Relaxed structures: Ti3Se2

Sheets with different numbers of (001) layers were taken from layered Ti3Se2, stacked as in the bulk. Each sheet stands free in vacuum, and its atoms and in-plane lattice relaxed.

Ti3Se2 (I4/mmm), relaxed in LDA (SIESTA):
{"group": "I4/mmm", "cell": {"a": 3.32, "c": 16.086}, "sites": [["Se", "4e", 0, 0, 0.1638], ["Ti", "2a", 0, 0, 0], ["Ti", "4e", 0, 0, 0.4013]]}

A sheet of Ti3Se2 (I4/mmm), 1 layer, relaxed in r2SCAN+D3(BJ) (our DFT code):
5
Lattice="3.3511 0 0 0 3.3511 0 0 0 18.3711" pbc="T T F"
Se 0 0 6.54
Ti 1.676 1.676 7.574
Ti 0 0 9.186
Ti 1.676 1.676 10.797
Se 0 0 11.832

A sheet of Ti3Se2 (I4/mmm), 1 layer, relaxed in rVV10 (our DFT code):
5
Lattice="3.3872 0 0 0 3.3872 0 0 0 18.3711" pbc="T T F"
Se 0 0 6.496
Ti 1.694 1.694 7.573
Ti 0 0 9.186
Ti 1.694 1.694 10.798
Se 0 0 11.875

A sheet of Ti3Se2 (I4/mmm), 1 layer, relaxed in LDA (SIESTA):
5
Lattice="3.3175 0 0 0 3.3175 0 0 0 18.3711" pbc="T T F"
Se 0 0 6.55
Ti 1.659 1.659 7.609
Ti 0 0 9.186
Ti 1.659 1.659 10.762
Se 0 0 11.821

A sheet of Ti3Se2 (I4/mmm), 2 layers, relaxed in r2SCAN+D3(BJ) (our DFT code):
10
Lattice="3.3505 0 0 0 3.3505 0 0 0 26.721" pbc="T T F"
Se 0 0 6.64
Ti 1.675 1.675 7.677
Ti 0 0 9.284
Ti 1.675 1.675 10.906
Se 0 0 11.923
Se 1.675 1.675 14.798
Ti 0 0 15.815
Ti 1.675 1.675 17.437
Ti 0 0 19.044
Se 1.675 1.675 20.081

A sheet of Ti3Se2 (I4/mmm), 2 layers, relaxed in rVV10 (our DFT code):
10
Lattice="3.3887 0 0 0 3.3887 0 0 0 26.721" pbc="T T F"
Se 0 0 6.491
Ti 1.694 1.694 7.569
Ti 0 0 9.179
Ti 1.694 1.694 10.8
Se 0 0 11.866
Se 1.694 1.694 14.855
Ti 0 0 15.921
Ti 1.694 1.694 17.542
Ti 0 0 19.152
Se 1.694 1.694 20.23

A sheet of Ti3Se2 (I4/mmm), 2 layers, relaxed in LDA (SIESTA):
10
Lattice="3.3192 0 0 0 3.3192 0 0 0 26.721" pbc="T T F"
Se 0 0 6.709
Ti 1.66 1.66 7.769
Ti 0 0 9.341
Ti 1.66 1.66 10.93
Se 0 0 11.975
Se 1.66 1.66 14.746
Ti 0 0 15.791
Ti 1.66 1.66 17.38
Ti 0 0 18.952
Se 1.66 1.66 20.012
